Relaxed crystal structures

Sn3Bi2 (I4/mmm), relaxed in r2SCAN+rVV10:
{"group": "I4/mmm", "cell": {"a": 4.035, "c": 17.494}, "sites": [["Sn", "2a", 0, 0, 0], ["Sn", "4e", 0, 0, 0.4033], ["Bi", "4e", 0, 0, 0.1897]]}

Sn3Bi2 (R-3m), relaxed in r2SCAN+rVV10:
{"group": "R-3m", "cell": {"a": 4.574, "c": 58.808}, "sites": [["Sn", "6c", 0, 0, 0.0241], ["Sn", "6c", 0, 0, 0.7071], ["Sn", "6c", 0, 0, 0.7551], ["Bi", "6c", 0, 0, 0.4442], ["Bi", "6c", 0, 0, 0.1533]]}

Sn3Bi2 (R-3m), relaxed in r2SCAN+rVV10:
{"group": "R-3m", "cell": {"a": 4.566, "c": 59.605}, "sites": [["Sn", "6c", 0, 0, 0.0236], ["Sn", "6c", 0, 0, 0.1113], ["Sn", "6c", 0, 0, 0.1586], ["Bi", "6c", 0, 0, 0.7124], ["Bi", "6c", 0, 0, 0.4225]]}

Sn3Bi2 (R-3m), relaxed in r2SCAN+rVV10:
{"group": "R-3m", "cell": {"a": 4.377, "c": 27.469}, "sites": [["Sn", "3a", 0, 0, 0], ["Sn", "6c", 0, 0, 0.1982], ["Bi", "6c", 0, 0, 0.4015]]}

Sn3Bi2 (C2/c), relaxed in r2SCAN+rVV10:
{"group": "C2/c", "cell": {"a": 14.431, "b": 6.374, "c": 16.312, "beta": 105.43}, "sites": [["Sn", "8f", 0.2244, 0.3535, 0.8387], ["Sn", "8f", 0.4535, 0.8755, 0.9286], ["Sn", "8f", 0.6831, 0.3836, 0.0236], ["Bi", "8f", 0.9277, 0.9257, 0.1362], ["Bi", "8f", 0.117, 0.3372, 0.2159]]}

Sn3Bi2 (P-3m1), relaxed in r2SCAN+rVV10:
{"group": "P-3m1", "cell": {"a": 4.584, "c": 154.179}, "sites": [["Sn", "2d", "1/3", "2/3", 0.0031], ["Sn", "2d", "1/3", "2/3", 0.0214], ["Sn", "2c", 0, 0, 0.0277], ["Sn", "2c", 0, 0, 0.046], ["Sn", "2d", "2/3", "1/3", 0.0522], ["Sn", "2d", "2/3", "1/3", 0.0706], ["Sn", "2d", "1/3", "2/3", 0.0768], ["Sn", "2d", "1/3", "2/3", 0.0951], ["Sn", "2c", 0, 0, 0.1013], ["Sn", "2c", 0, 0, 0.1197], ["Sn", "2d", "2/3", "1/3", 0.1259], ["Sn", "2d", "2/3", "1/3", 0.1442], ["Sn", "2d", "1/3", "2/3", 0.1505], ["Sn", "2d", "1/3", "2/3", 0.1689], ["Sn", "2d", "2/3", "1/3", 0.1751], ["Sn", "2d", "2/3", "1/3", 0.1935], ["Sn", "2c", 0, 0, 0.1997], ["Sn", "2c", 0, 0, 0.218], ["Sn", "2d", "1/3", "2/3", 0.2242], ["Sn", "2d", "1/3", "2/3", 0.2426], ["Sn", "2d", "2/3", "1/3", 0.2488], ["Sn", "2d", "2/3", "1/3", 0.2672], ["Sn", "2c", 0, 0, 0.2734], ["Sn", "2c", 0, 0, 0.2917], ["Bi", "2d", "1/3", "2/3", 0.3002], ["Bi", "2d", "2/3", "1/3", 0.3162], ["Bi", "2c", 0, 0, 0.3264], ["Bi", "2d", "1/3", "2/3", 0.3418], ["Bi", "2d", "2/3", "1/3", 0.3521], ["Bi", "2c", 0, 0, 0.3673], ["Bi", "2d", "1/3", "2/3", 0.3776], ["Bi", "2d", "2/3", "1/3", 0.3928], ["Bi", "2c", 0, 0, 0.4031], ["Bi", "2d", "1/3", "2/3", 0.4183], ["Bi", "2d", "2/3", "1/3", 0.4286], ["Bi", "2c", 0, 0, 0.4438], ["Bi", "2d", "1/3", "2/3", 0.4541], ["Bi", "2d", "2/3", "1/3", 0.4694], ["Bi", "2c", 0, 0, 0.4796], ["Bi", "2d", "1/3", "2/3", 0.4949]]}

Sn3Bi2 (R-3m), relaxed in r2SCAN+rVV10:
{"group": "R-3m", "cell": {"a": 4.546, "c": 60.5}, "sites": [["Sn", "6c", 0, 0, 0.0234], ["Sn", "6c", 0, 0, 0.7062], ["Sn", "6c", 0, 0, 0.7528], ["Bi", "6c", 0, 0, 0.4417], ["Bi", "6c", 0, 0, 0.82]]}

Sn3Bi2 (R-3m), relaxed in r2SCAN+rVV10:
{"group": "R-3m", "cell": {"a": 4.394, "c": 222.722}, "sites": [["Sn", "6c", 0, 0, 0.0115], ["Sn", "6c", 0, 0, 0.0343], ["Sn", "6c", 0, 0, 0.0572], ["Sn", "6c", 0, 0, 0.08], ["Sn", "6c", 0, 0, 0.2448], ["Sn", "6c", 0, 0, 0.2682], ["Sn", "6c", 0, 0, 0.2913], ["Sn", "6c", 0, 0, 0.3143], ["Sn", "6c", 0, 0, 0.3371], ["Sn", "6c", 0, 0, 0.3601], ["Sn", "6c", 0, 0, 0.3831], ["Sn", "6c", 0, 0, 0.4059], ["Bi", "6c", 0, 0, 0.1065], ["Bi", "6c", 0, 0, 0.1328], ["Bi", "6c", 0, 0, 0.1629], ["Bi", "6c", 0, 0, 0.1892], ["Bi", "6c", 0, 0, 0.2192], ["Bi", "6c", 0, 0, 0.429], ["Bi", "6c", 0, 0, 0.4586], ["Bi", "6c", 0, 0, 0.485]]}
